Relaxed surfaces of AlN (Pbam)

Miller indices refer to the conventional cell with roughly a = 10.7 Å, b = 5.1 Å, c = 3.1 Å. A slab's termination, or an adsorbate's site, needn't be the most stable one. Unless it was free, the lattice is the bulk crystal's, which may come from another functional.

A (100) slab (8 Al and 8 N atoms), relaxed in r2SCAN:
16
Lattice="3.1106 0 0 0 5.0539 0 0 0 22.8947" pbc="T T F"
N 1.555 3.5 7.076
Al 1.555 1.77 7.316
N 0 0.975 7.816
Al 0 4.129 7.755
Al 0 0.859 9.745
N 0 4.04 9.717
N 1.555 1.52 10.539
Al 1.555 3.422 10.526
Al 1.555 0.896 12.368
N 1.555 4.047 12.355
Al 0 3.386 13.15
N 0 1.513 13.177
Al 0 1.602 15.139
N 0 3.502 15.078
Al 1.555 4.297 15.579
N 1.555 0.973 15.819

A (110) slab (24 Al and 24 N atoms), relaxed in r2SCAN:
48
Lattice="3.1106 0 0 0 11.8937 0 0 0 26.7835" pbc="T T F"
N 0 6.176 7.119
Al 0 0.206 7.235
N 1.555 1.108 7.223
Al 1.555 6.993 7.471
N 0 10.404 7.849
Al 0 4.607 7.992
N 1.555 3.936 8.672
Al 1.555 9.943 8.656
Al 1.555 1.985 8.818
N 1.555 8.017 8.983
N 0 1.555 9.793
Al 0 7.546 9.908
Al 1.555 4.717 10.469
N 1.555 10.694 10.475
N 0 5.752 10.567
Al 0 11.728 10.612
Al 0 2.314 11.533
N 0 8.312 11.644
N 1.555 3.358 11.754
Al 1.555 9.363 11.802
N 0 0.649 12.397
Al 0 6.571 12.356
N 1.555 6.039 13.244
Al 1.555 0.153 13.295
Al 1.555 4.142 13.489
N 1.555 10.15 13.539
N 0 3.646 14.387
Al 0 9.617 14.428
N 1.555 0.938 15.03
Al 1.555 6.826 14.981
N 0 7.877 15.139
Al 0 1.981 15.25
Al 0 4.461 16.172
N 0 10.437 16.216
N 1.555 5.495 16.308
Al 1.555 11.472 16.315
Al 0 8.643 16.875
N 0 2.74 16.99
N 1.555 8.171 17.8
Al 1.555 2.31 17.966
N 1.555 0.359 18.112
Al 1.555 6.245 18.128
Al 0 11.582 18.791
N 0 5.785 18.935
Al 1.555 9.195 19.312
Al 0 4.089 19.549
N 1.555 3.187 19.561
N 0 10.013 19.665

A (201) slab (32 Al and 32 N atoms), relaxed in r2SCAN:
64
Lattice="5.0539 0 0 0 12.4347 0 0 0 22.9431" pbc="T T F"
N 0.973 2.351 7.021
N 0.992 5.414 7.015
N 1.554 8.569 7.021
N 1.535 11.632 7.015
Al 4.283 2.334 7.235
Al 4.276 5.381 7.205
Al 3.298 8.551 7.235
Al 3.305 11.599 7.205
Al 1.544 0.838 7.833
Al 1.592 3.892 7.799
Al 0.982 7.055 7.833
Al 0.935 10.109 7.799
N 3.539 0.833 7.914
N 3.497 3.876 7.875
N 4.042 7.05 7.914
N 4.083 10.093 7.875
N 0.994 0.781 9.678
Al 4.165 0.768 9.71
N 1.013 3.846 9.656
Al 4.146 3.842 9.699
N 1.533 6.999 9.678
Al 3.416 6.986 9.71
N 1.514 10.064 9.656
Al 3.435 10.059 9.699
Al 1.617 2.337 10.56
N 3.519 2.325 10.58
Al 0.931 5.478 10.573
N 4.045 5.478 10.597
N 4.062 8.542 10.58
Al 0.91 8.554 10.56
Al 1.596 11.696 10.573
N 3.536 11.695 10.597
N 1.009 2.288 12.346
N 1.518 8.505 12.346
Al 4.123 2.287 12.37
N 1.535 5.441 12.363
Al 3.437 5.429 12.383
Al 3.458 8.505 12.37
Al 4.144 11.646 12.383
N 0.992 11.658 12.363
Al 1.638 0.78 13.233
Al 0.908 3.924 13.244
Al 0.889 6.997 13.233
Al 1.619 10.141 13.244
N 3.521 0.767 13.265
N 4.041 3.919 13.287
N 4.06 6.985 13.265
N 3.54 10.137 13.287
N 1.012 0.716 15.029
N 1.515 6.933 15.029
Al 4.071 0.711 15.11
N 1.557 3.89 15.068
Al 3.462 3.874 15.144
Al 3.509 6.928 15.11
N 0.97 10.107 15.068
Al 4.119 10.091 15.144
Al 0.778 2.385 15.738
Al 0.771 5.432 15.708
Al 1.749 8.602 15.738
Al 1.756 11.649 15.708
N 4.061 2.352 15.928
N 4.081 5.414 15.922
N 3.519 8.569 15.928
N 3.5 11.632 15.922

A (031) slab (56 Al and 56 N atoms), relaxed in r2SCAN:
112
Lattice="10.6126 0 0 0 10.7665 0 0 0 24.5829" pbc="T T F"
N 10.105 6.292 6.939
Al 9.95 4.559 7.207
N 8.511 3.548 7.269
Al 8.681 7.224 7.412
N 8.734 8.964 7.734
N 3.494 9.862 7.723
Al 3.351 0.838 7.983
N 1.885 1.844 7.987
Al 8.584 1.914 7.953
Al 2.051 8.913 8.129
N 7.169 0.877 8.165
Al 7.331 9.894 8.268
N 7.392 6.306 8.401
Al 7.357 4.411 8.455
Al 0.539 6.376 8.505
N 2.136 7.178 8.493
Al 2.014 3.458 8.721
N 0.508 4.444 8.683
N 5.81 3.58 8.856
Al 5.946 7.171 9.042
N 0.772 9.831 9.137
Al 0.786 0.934 9.199
Al 6.049 1.82 9.283
N 6.064 8.974 9.262
Al 9.731 8.986 9.296
N 9.74 1.777 9.413
Al 4.411 9.807 9.361
N 4.427 0.941 9.519
N 10 7.171 9.855
Al 10.008 3.594 9.978
Al 4.754 4.426 10.036
N 4.692 6.312 10.006
Al 3.012 7.135 10.089
N 3.059 3.617 10.219
N 8.377 4.439 10.232
Al 8.387 6.289 10.159
N 8.612 9.819 10.603
Al 8.621 0.931 10.695
N 3.33 8.964 10.672
Al 3.353 1.787 10.789
N 1.685 0.947 10.945
Al 1.67 9.831 10.861
N 6.987 1.786 11.011
Al 6.976 8.993 10.963
N 1.944 6.325 11.408
N 7.232 7.16 11.384
Al 7.256 3.597 11.48
Al 1.972 4.456 11.503
Al 0.288 7.174 11.525
N 0.318 3.575 11.63
Al 5.585 6.299 11.725
N 5.619 4.439 11.798
N 0.576 8.97 12.12
Al 0.609 1.781 12.228
N 5.871 9.826 12.198
Al 5.898 0.944 12.268
Al 9.529 9.823 12.315
N 9.556 0.94 12.385
Al 4.205 8.986 12.354
N 4.237 1.797 12.463
N 9.807 6.328 12.785
Al 9.841 4.468 12.858
N 4.495 7.191 12.953
Al 4.526 3.593 13.058
Al 2.842 6.311 13.08
Al 8.17 7.17 13.103
N 8.194 3.607 13.199
N 2.869 4.441 13.174
Al 8.45 1.773 13.62
N 8.44 8.981 13.572
N 3.129 9.82 13.638
Al 3.144 0.935 13.722
Al 1.461 8.98 13.794
N 1.484 1.803 13.91
Al 6.805 9.836 13.887
N 6.814 0.947 13.98
Al 7.039 4.478 14.424
N 7.049 6.328 14.351
N 1.754 7.15 14.364
Al 1.801 3.632 14.493
Al 0.06 6.341 14.547
N 0.121 4.455 14.577
Al 5.418 7.173 14.605
N 5.426 3.596 14.728
N 0.387 9.826 15.064
Al 0.403 0.959 15.222
N 5.686 8.99 15.17
Al 5.695 1.78 15.287
N 9.362 1.792 15.321
Al 9.377 8.946 15.3
N 4.042 0.935 15.446
Al 4.028 9.833 15.384
Al 9.481 3.596 15.541
N 9.616 7.187 15.727
N 4.306 6.323 15.9
Al 2.8 7.309 15.862
N 2.678 3.588 16.09
Al 4.275 4.39 16.078
Al 8.069 6.355 16.128
N 8.034 4.461 16.182
Al 8.095 0.873 16.315
N 8.257 9.89 16.418
Al 2.763 1.853 16.454
N 2.928 8.922 16.595
Al 6.843 8.852 16.63
Al 1.462 9.928 16.6
N 6.692 1.802 16.849
N 1.319 0.905 16.86
Al 6.745 3.542 17.171
N 6.915 7.219 17.314
Al 5.476 6.207 17.376
N 5.321 4.474 17.644

A (010) slab (24 Al and 24 N atoms), relaxed in r2SCAN:
48
Lattice="3.1106 0 0 0 10.7665 0 0 0 27.2719" pbc="T T F"
N 1.555 7.143 7.271
N 0 9.844 7.305
Al 0 0.79 7.466
Al 1.555 3.602 7.465
Al 1.555 8.922 7.644
N 1.555 1.793 7.66
N 0 4.447 7.662
Al 0 6.404 7.703
Al 1.555 1.785 9.644
Al 0 4.514 9.665
N 0 6.304 9.74
N 1.555 8.961 9.672
N 0 0.93 10.103
N 1.555 3.585 10.129
Al 1.555 7.186 10.215
Al 0 9.777 10.173
Al 0 0.913 12.074
Al 1.555 3.598 12.072
N 1.555 7.188 12.157
N 0 9.836 12.155
N 1.555 1.793 12.621
N 0 4.449 12.616
Al 0 6.332 12.7
Al 1.555 8.981 12.72
Al 1.555 1.785 14.552
Al 0 4.434 14.572
N 0 6.317 14.656
N 1.555 8.974 14.651
N 0 0.931 15.117
N 1.555 3.579 15.115
Al 1.555 7.168 15.2
Al 0 9.854 15.198
Al 0 0.989 17.099
Al 1.555 3.58 17.057
N 1.555 7.181 17.143
N 0 9.836 17.169
N 0 4.463 17.531
N 1.555 1.805 17.6
Al 0 6.252 17.607
Al 1.555 8.982 17.628
Al 1.555 1.844 19.627
Al 0 4.362 19.569
N 0 6.32 19.61
N 1.555 8.974 19.612
Al 1.555 7.165 19.807
Al 0 9.976 19.806
N 0 0.923 19.967
N 1.555 3.624 20.001

A (401) slab (48 Al and 48 N atoms), relaxed in r2SCAN:
96
Lattice="5.0539 0 0 0 16.454 0 0 0 25.5225" pbc="T T F"
N 0.979 7.58 6.956
N 1.548 15.807 6.956
Al 4.265 7.431 7.15
Al 3.316 15.658 7.15
N 3.481 5.859 7.392
N 4.1 14.086 7.392
Al 1.734 6.094 7.563
Al 0.792 14.321 7.563
N 0.973 2.36 8.058
N 1.554 10.587 8.058
N 3.536 0.616 8.346
Al 1.573 0.662 8.282
Al 4.273 2.272 8.256
N 4.045 8.843 8.346
Al 0.954 8.889 8.282
Al 3.308 10.499 8.256
N 1.004 5.239 9.012
Al 4.15 5.222 8.974
Al 3.431 13.449 8.974
N 1.523 13.466 9.012
Al 1.615 3.505 9.339
Al 0.912 11.732 9.339
N 3.514 3.51 9.387
N 4.067 11.737 9.387
N 1.527 8.211 10.011
Al 3.422 8.188 10.038
N 1 16.438 10.011
Al 4.158 16.415 10.038
Al 0.905 6.489 10.432
N 4.045 6.47 10.421
Al 1.622 14.716 10.432
N 3.535 14.697 10.421
N 1.014 2.916 11.048
N 1.513 11.143 11.048
Al 4.14 2.907 11.071
Al 3.441 11.134 11.071
Al 1.616 1.174 11.374
N 3.523 1.161 11.379
Al 0.911 9.401 11.374
N 4.058 9.388 11.379
N 1.532 5.875 12.089
Al 3.43 5.862 12.079
N 0.995 14.102 12.089
Al 4.151 14.089 12.079
Al 0.925 4.143 12.468
N 4.044 4.14 12.481
Al 1.602 12.37 12.468
N 3.537 12.367 12.481
N 1.01 0.552 13.042
N 1.517 8.779 13.042
Al 4.129 0.55 13.054
Al 3.452 8.777 13.054
N 4.059 7.045 13.433
Al 0.903 7.057 13.443
Al 1.624 15.284 13.443
N 3.522 15.272 13.433
N 1.531 3.532 14.143
Al 3.438 3.519 14.148
Al 4.143 11.746 14.148
N 0.996 11.759 14.143
Al 0.914 1.786 14.452
N 4.04 1.776 14.475
Al 1.613 10.013 14.452
N 3.541 10.003 14.475
N 1.518 6.45 15.102
Al 3.432 6.43 15.091
N 1.008 14.677 15.102
Al 4.149 14.657 15.091
Al 0.895 4.732 15.484
N 4.054 4.709 15.512
N 3.527 12.936 15.512
Al 1.631 12.959 15.484
N 1.54 1.183 16.135
N 0.987 9.41 16.135
Al 3.438 1.187 16.184
Al 4.142 9.414 16.184
Al 1.623 7.698 16.548
N 3.531 7.681 16.511
Al 0.904 15.925 16.548
N 4.05 15.908 16.511
Al 3.481 4.031 17.24
N 1.518 4.077 17.176
N 1.009 12.304 17.176
Al 4.1 12.258 17.24
Al 0.781 2.421 17.267
Al 1.746 10.648 17.267
N 4.081 2.333 17.464
N 3.5 10.56 17.464
Al 4.261 6.825 17.959
Al 3.319 15.053 17.959
N 0.954 7.06 18.13
N 1.573 15.287 18.13
Al 1.738 5.488 18.373
Al 0.789 13.715 18.373
N 3.506 5.34 18.567
N 4.075 13.567 18.567

A (021) slab (48 Al and 48 N atoms), relaxed in r2SCAN:
96
Lattice="8.0154 0 0 0 10.7665 0 0 0 25.2933" pbc="T T F"
N 1.72 6.295 6.954
N 5.727 9.855 6.954
Al 5.623 0.814 7.24
Al 1.615 4.569 7.24
N 4.21 1.844 7.554
N 0.202 3.539 7.554
Al 0.402 7.242 7.665
Al 4.409 8.907 7.665
N 4.576 7.175 8.003
N 0.568 8.975 8.003
Al 0.473 1.928 8.249
Al 4.481 3.455 8.249
Al 3.011 6.389 8.328
Al 7.018 9.761 8.328
N 7.014 0.942 8.503
N 3.006 4.442 8.503
N 7.375 6.32 8.91
N 3.367 9.83 8.91
Al 3.39 0.918 8.961
Al 7.398 4.466 8.961
Al 5.764 7.146 9.382
Al 1.756 9.004 9.382
N 1.807 1.773 9.499
N 5.815 3.61 9.499
N 2.159 7.169 9.882
N 6.167 8.981 9.882
Al 6.195 1.772 10.004
Al 2.187 3.612 10.004
Al 0.577 6.33 10.412
Al 4.584 9.819 10.412
N 4.606 0.947 10.49
N 0.598 4.436 10.49
N 4.982 6.327 10.906
N 0.974 9.823 10.906
Al 1.007 0.917 10.999
Al 5.015 4.466 10.999
Al 3.366 7.168 11.336
Al 7.374 8.982 11.336
N 7.419 1.795 11.438
N 3.411 3.589 11.438
N 7.779 7.186 11.874
N 3.771 8.964 11.874
Al 3.811 1.789 11.961
Al 7.818 3.594 11.961
Al 6.192 6.331 12.379
Al 2.184 9.819 12.379
N 2.225 0.947 12.473
N 6.232 4.437 12.473
N 2.555 6.33 12.821
N 6.563 9.82 12.821
Al 6.603 0.947 12.915
Al 2.596 4.436 12.915
Al 0.969 7.173 13.332
Al 4.977 8.977 13.332
N 5.016 1.802 13.419
N 1.009 3.581 13.419
N 5.377 7.178 13.855
N 1.369 8.972 13.855
Al 1.414 1.784 13.958
Al 5.421 3.599 13.958
Al 3.773 6.3 14.295
Al 7.78 9.85 14.295
N 7.813 0.944 14.387
N 3.806 4.44 14.387
N 0.174 6.331 14.804
N 4.182 9.819 14.804
Al 4.203 0.947 14.881
Al 0.196 4.436 14.881
Al 6.601 7.155 15.29
Al 2.593 8.995 15.29
N 2.621 1.786 15.412
N 6.628 3.598 15.412
N 2.973 7.156 15.794
N 6.981 8.993 15.794
Al 7.031 1.763 15.911
Al 3.024 3.621 15.911
Al 1.39 6.301 16.333
Al 5.397 9.849 16.333
N 5.421 0.937 16.383
N 1.413 4.447 16.383
N 5.782 6.325 16.79
N 1.774 9.825 16.79
Al 1.769 1.005 16.965
Al 5.777 4.378 16.965
Al 4.307 7.311 17.045
Al 0.299 8.838 17.045
N 0.204 1.791 17.29
N 4.212 3.592 17.29
Al 4.378 1.859 17.628
Al 0.371 3.524 17.628
N 0.57 7.227 17.739
N 4.578 8.922 17.739
Al 7.173 6.197 18.054
Al 3.165 9.952 18.054
N 3.06 0.911 18.34
N 7.068 4.472 18.34

A (601) slab (56 Al and 56 N atoms), relaxed in r2SCAN:
112
Lattice="5.0539 0 0 0 21.5466 0 0 0 23.3245" pbc="T T F"
N 3.488 3.147 7.036
N 0.964 4.921 7.023
N 3.482 8.537 7.041
N 0.978 10.316 6.967
N 4.093 13.92 7.036
N 1.563 15.695 7.023
N 4.099 19.311 7.041
N 1.549 21.089 6.967
Al 4.252 10.137 7.127
Al 3.329 20.91 7.127
Al 1.719 3.306 7.202
Al 4.251 4.761 7.191
Al 0.808 14.079 7.202
Al 3.33 15.535 7.191
Al 1.735 8.733 7.255
Al 0.792 19.506 7.255
Al 4.14 2.23 8.505
Al 1.615 5.846 8.5
N 3.519 5.83 8.535
N 1.001 7.607 8.508
Al 4.143 7.593 8.469
Al 3.441 13.003 8.505
Al 0.912 16.619 8.5
N 4.062 16.603 8.535
N 1.526 18.38 8.508
Al 3.438 18.366 8.469
Al 1.592 0.498 8.562
N 3.548 0.474 8.599
N 0.989 2.258 8.551
N 4.033 11.248 8.599
Al 0.935 11.272 8.562
N 1.538 13.031 8.551
N 3.526 3.138 10.106
Al 1.624 3.16 10.128
N 1.017 4.934 10.068
Al 4.138 4.914 10.082
N 4.041 8.534 10.142
N 1.526 10.324 10.098
Al 3.424 10.307 10.104
Al 0.903 13.934 10.128
N 4.055 13.911 10.106
N 1.51 15.707 10.068
Al 3.443 15.687 10.082
N 3.54 19.307 10.142
N 1.001 21.097 10.098
Al 4.157 21.08 10.104
Al 0.897 8.549 10.157
Al 1.63 19.323 10.157
N 1.011 2.217 11.62
Al 4.133 2.213 11.62
N 1.516 12.99 11.62
Al 3.448 12.986 11.62
Al 1.626 0.449 11.666
N 3.525 0.437 11.657
Al 0.921 5.862 11.704
N 4.043 5.857 11.704
N 1.529 7.637 11.667
Al 3.428 7.626 11.659
Al 0.901 11.222 11.666
N 4.056 11.211 11.657
Al 1.606 16.635 11.704
N 3.538 16.631 11.704
N 0.998 18.41 11.667
Al 4.153 18.399 11.659
Al 0.916 3.161 13.243
N 1.528 4.937 13.219
Al 3.43 4.914 13.196
Al 0.897 8.541 13.22
N 4.053 8.524 13.227
N 1.514 10.314 13.182
Al 3.424 10.298 13.168
Al 1.611 13.934 13.243
N 0.999 15.71 13.219
Al 4.151 15.687 13.196
Al 1.63 19.314 13.22
N 3.528 19.297 13.227
N 1.013 21.087 13.182
Al 4.157 21.072 13.168
N 4.037 3.141 13.256
N 3.544 13.914 13.256
N 1.506 7.6 14.726
N 1.021 18.373 14.726
N 4.052 0.467 14.817
N 1.535 2.244 14.789
Al 3.439 2.228 14.824
Al 0.914 5.845 14.819
N 4.065 5.816 14.774
Al 3.462 7.576 14.763
N 3.528 11.24 14.817
N 0.992 13.018 14.789
Al 4.142 13.002 14.824
Al 1.613 16.618 14.819
N 3.516 16.59 14.774
Al 4.119 18.349 14.763
Al 0.911 0.482 14.855
Al 1.616 11.255 14.855
Al 0.803 3.313 16.134
Al 3.335 4.768 16.122
Al 4.262 10.115 16.07
Al 1.724 14.086 16.134
Al 4.246 15.541 16.122
Al 3.319 20.888 16.07
Al 1.725 8.711 16.198
Al 0.802 19.484 16.198
N 4.09 3.153 16.301
N 1.566 4.927 16.289
N 0.955 10.31 16.283
N 3.491 13.926 16.301
N 0.961 15.7 16.289
N 1.572 21.084 16.283
N 3.505 8.532 16.357
N 4.076 19.305 16.357

A (001) slab (32 Al and 32 N atoms), relaxed in r2SCAN with the first 32 atoms held:
64
Lattice="5.0539 0 0 0 10.7665 0 0 0 24.8073" pbc="T T F"
N 0.995 1.796 10.071
Al 4.149 1.786 10.071
Al 1.622 3.598 10.071
N 3.522 3.588 10.071
N 1.532 7.179 10.071
Al 3.432 7.169 10.071
Al 0.905 8.981 10.071
N 4.059 8.971 10.071
Al 1.609 0.942 11.626
N 3.536 0.941 11.626
N 1.009 4.442 11.626
Al 4.136 4.441 11.626
Al 0.918 6.326 11.626
N 4.045 6.325 11.626
N 1.518 9.825 11.626
Al 3.445 9.824 11.626
N 0.995 1.796 13.181
Al 4.149 1.786 13.181
Al 1.622 3.598 13.181
N 3.522 3.588 13.181
N 1.532 7.179 13.181
Al 3.432 7.169 13.181
Al 0.905 8.981 13.181
N 4.059 8.971 13.181
Al 1.609 0.942 14.737
N 3.536 0.941 14.737
N 1.009 4.442 14.737
Al 4.136 4.441 14.737
Al 0.918 6.326 14.737
N 4.045 6.325 14.737
N 1.518 9.825 14.737
Al 3.445 9.824 14.737
N 0.963 1.805 6.975
N 3.49 3.578 6.975
N 1.564 7.188 6.975
N 4.091 8.961 6.975
Al 4.25 1.957 7.147
Al 1.723 3.426 7.147
Al 3.331 7.34 7.147
Al 0.804 8.809 7.147
Al 1.592 0.932 8.472
N 3.526 0.94 8.502
N 0.999 4.444 8.502
Al 4.119 4.452 8.472
Al 0.935 6.315 8.472
N 4.055 6.323 8.502
N 1.528 9.827 8.502
Al 3.462 9.835 8.472
N 0.974 1.807 16.295
Al 4.135 1.779 16.335
Al 1.608 3.604 16.335
N 3.501 3.576 16.295
N 1.553 7.19 16.295
Al 3.446 7.163 16.335
Al 0.919 8.987 16.335
N 4.08 8.959 16.295
Al 1.675 0.852 17.694
Al 4.202 4.531 17.694
Al 0.852 6.236 17.694
Al 3.379 9.914 17.694
N 3.512 0.954 17.846
N 0.985 4.429 17.846
N 4.069 6.338 17.846
N 1.542 9.812 17.846

A (301) slab (40 Al and 40 N atoms), relaxed in r2SCAN:
80
Lattice="5.0539 0 0 0 14.2479 0 0 0 25.7322" pbc="T T F"
N 1.548 13.473 6.952
Al 3.316 13.353 7.167
N 0.975 2.359 7.594
N 4.101 11.838 7.648
Al 4.281 2.294 7.798
Al 0.795 12.096 7.781
Al 1.574 0.717 8.072
N 3.535 0.679 8.143
N 0.993 5.39 8.193
Al 4.274 5.323 8.368
Al 1.593 3.736 8.648
N 3.502 3.703 8.711
N 1.555 8.507 8.824
Al 3.307 8.455 9.032
Al 0.982 6.851 9.306
N 1.525 11.475 9.342
Al 3.432 11.452 9.31
N 4.039 6.832 9.379
N 1 0.298 9.879
Al 4.162 0.279 9.91
Al 0.912 9.815 9.932
N 4.07 9.829 9.983
N 1.015 3.344 10.463
Al 4.147 3.33 10.5
Al 1.623 12.914 10.561
N 3.536 12.894 10.555
Al 1.615 1.678 11.045
N 3.522 1.662 11.054
Al 3.419 6.435 11.138
N 1.531 6.455 11.113
Al 0.933 4.777 11.679
N 4.044 4.77 11.696
N 1.514 9.481 11.708
Al 3.442 9.474 11.734
Al 0.909 7.81 12.289
N 4.059 7.797 12.301
N 0.995 12.549 12.289
Al 4.153 12.535 12.282
N 1.011 1.304 12.787
Al 4.131 1.303 12.802
Al 1.604 10.9 12.93
N 3.538 10.9 12.945
N 1.532 4.407 13.431
Al 3.436 4.393 13.443
Al 1.626 13.916 13.45
N 3.522 13.903 13.443
Al 0.915 2.729 13.998
N 4.041 2.722 14.024
N 1.517 7.433 14.036
Al 3.46 7.426 14.053
N 4.058 5.749 14.619
Al 0.892 5.768 14.594
N 0.995 10.542 14.678
Al 4.142 10.525 14.687
Al 1.62 8.873 15.233
Al 4.15 13.537 15.171
N 1.009 13.557 15.178
N 3.542 8.86 15.269
N 1.543 2.374 15.749
Al 3.439 2.388 15.801
Al 1.635 11.924 15.823
N 3.527 11.906 15.853
N 4.052 0.729 16.39
Al 0.905 0.752 16.423
N 1.512 5.371 16.353
Al 3.509 5.352 16.426
Al 0.78 3.749 16.701
N 4.082 3.697 16.908
N 0.975 8.501 17.021
Al 4.12 8.468 17.085
Al 1.747 6.881 17.364
N 3.52 6.813 17.539
N 1.008 11.525 17.589
Al 4.101 11.486 17.66
Al 1.754 9.91 17.934
Al 3.322 0.107 17.952
N 1.574 0.366 18.084
N 3.502 9.845 18.138
Al 0.789 13.098 18.565
N 4.075 12.979 18.78

A (311) slab (40 Al and 40 N atoms), relaxed in r2SCAN:
80
Lattice="5.9345 0 0 -1.0431 13.3819 0 0 0 24.9216" pbc="T T F"
N 4.946 6.138 7.307
Al 4.312 12.838 7.604
N -0.415 9.185 7.829
N 3.279 11.413 7.858
Al 3.941 4.868 8.041
N 4.811 1.082 8.065
Al 0.077 2.362 8.148
Al 4.627 7.691 8.122
Al 0.511 5.514 8.344
N 0.031 12.21 8.284
Al 4.822 10.694 8.572
N 1.691 1.939 8.687
N 5.403 3.984 8.725
Al 0.968 8.751 8.82
N 2.342 4.892 8.924
Al 1.804 11.626 8.88
Al 1.351 0.296 9.431
N 0.757 7.03 9.449
N 3.752 7.637 9.823
Al 4.275 0.912 9.858
Al 2.197 3.171 9.892
N 1.646 9.975 9.945
Al 2.391 6.391 10.159
N 1.912 13.031 10.217
N 4.611 10.521 10.452
Al 5.182 3.781 10.565
N 3.794 2.578 10.742
Al 3.249 9.319 10.696
N -0.018 0.366 10.778
Al 5.348 7.08 10.801
N 0.909 3.269 11.305
Al 0.288 10.01 11.282
N 5.09 5.39 11.527
Al 4.62 12.059 11.523
N 2.141 6.092 11.996
Al 1.655 12.744 12.037
Al 0.563 1.588 12.079
N -0.011 8.324 12.076
Al 0.833 4.814 12.364
N 0.328 11.498 12.417
N 2.933 8.973 12.505
Al 3.471 2.275 12.558
Al 3.741 5.501 12.843
N 3.272 12.147 12.846
N 2.163 0.997 12.926
Al 1.606 7.727 12.885
N 5.148 1.699 13.395
Al 4.575 8.412 13.399
N 3.395 3.82 13.616
Al 2.973 10.461 13.639
Al 4.89 0.009 14.121
N 4.322 6.723 14.144
N 0.51 4.511 14.179
Al 0.012 11.152 14.226
Al 5.057 3.308 14.357
N 4.584 9.95 14.469
N 1.349 7.44 14.705
Al 1.913 0.698 14.762
Al 2.107 3.918 15.029
N 1.615 10.496 14.977
Al 0.029 6.177 15.063
N -0.491 12.834 15.099
N 3.547 0.059 15.472
Al 2.953 6.793 15.491
N 1.962 2.197 15.998
Al 1.457 8.845 16.042
Al 2.293 11.72 16.102
N 4.836 3.105 16.196
N 2.613 5.15 16.235
Al 4.374 9.777 16.35
Al 3.793 1.575 16.577
N 3.23 8.261 16.638
Al 4.227 4.727 16.774
Al 4.568 12.78 16.799
Al 0.363 2.221 16.88
N 5.428 6.007 16.857
N -0.018 9.058 17.064
N 3.676 11.286 17.093
Al 4.883 7.633 17.318
N 5.293 0.951 17.614

A (401) slab (48 Al and 48 N atoms), relaxed in r2SCAN:
96
Lattice="5.0539 0 0 0 16.454 0 0 0 27.5579" pbc="T T F"
N 1.55 15.772 6.928
Al 3.319 15.623 7.126
N 4.099 14.052 7.358
Al 0.785 14.288 7.523
N 0.976 2.341 8.017
Al 1.575 0.644 8.237
Al 4.28 2.249 8.206
N 3.536 0.599 8.302
Al 3.444 13.338 8.919
N 1.54 13.393 8.948
N 0.993 5.262 9.066
Al 4.273 5.172 9.226
N 3.503 3.516 9.314
Al 1.593 3.555 9.258
N 4.081 11.735 9.485
Al 0.77 11.905 9.661
N 1.002 16.404 9.958
Al 4.161 16.382 9.985
N 1.555 8.266 10.153
Al 3.311 8.189 10.348
N 4.039 6.527 10.44
Al 0.983 6.553 10.374
Al 1.651 14.699 10.382
N 3.535 14.669 10.365
N 1.017 2.894 10.994
Al 4.148 2.879 11.026
N 1.531 11.126 11.108
Al 3.436 11.123 11.062
N 3.524 1.142 11.317
Al 1.616 1.157 11.312
Al 0.912 9.393 11.445
N 4.07 9.408 11.495
N 0.999 14.066 12.032
Al 4.149 14.057 12.029
N 1.532 5.892 12.104
Al 3.421 5.872 12.123
Al 0.934 4.144 12.403
N 4.045 4.137 12.416
Al 1.629 12.365 12.526
N 3.537 12.356 12.515
N 1.011 0.53 12.978
Al 4.132 0.531 12.992
N 1.516 8.806 13.152
Al 3.445 8.798 13.173
Al 1.625 15.267 13.389
N 3.523 15.257 13.377
N 4.06 7.05 13.476
Al 0.911 7.062 13.468
N 1.533 3.518 14.082
Al 3.438 3.505 14.089
N 0.996 11.765 14.181
Al 4.152 11.754 14.169
Al 0.918 1.769 14.385
N 4.043 1.762 14.406
Al 1.605 10.037 14.566
N 3.538 10.037 14.58
N 1.01 14.665 15.043
Al 4.156 14.656 15.032
N 1.519 6.43 15.141
Al 3.461 6.423 15.155
Al 0.894 4.696 15.435
N 4.059 4.675 15.454
Al 1.622 12.964 15.529
N 3.526 12.955 15.526
N 1.543 1.159 16.063
Al 3.439 1.175 16.113
N 0.997 9.426 16.241
Al 4.143 9.41 16.245
N 4.058 15.895 16.45
Al 1.621 7.689 16.531
Al 0.909 15.898 16.496
N 3.544 7.673 16.563
N 1.512 4.04 17.118
Al 0.784 2.378 17.21
Al 3.51 4.014 17.184
Al 4.178 12.323 17.176
N 1.008 12.352 17.193
N 4.082 2.301 17.405
Al 1.634 10.64 17.573
N 3.529 10.618 17.6
Al 3.297 15.116 17.897
N 1.554 15.286 18.073
N 0.976 7.052 18.244
Al 1.746 5.395 18.332
Al 4.12 7.012 18.3
N 3.52 5.305 18.492
N 4.067 13.629 18.609
Al 0.917 13.684 18.639
Al 4.102 9.923 19.32
N 1.009 9.969 19.256
Al 1.754 8.318 19.352
N 3.503 8.226 19.541
Al 3.312 12.733 20.035
N 1.572 12.969 20.2
Al 0.792 11.398 20.432
N 4.077 11.249 20.63
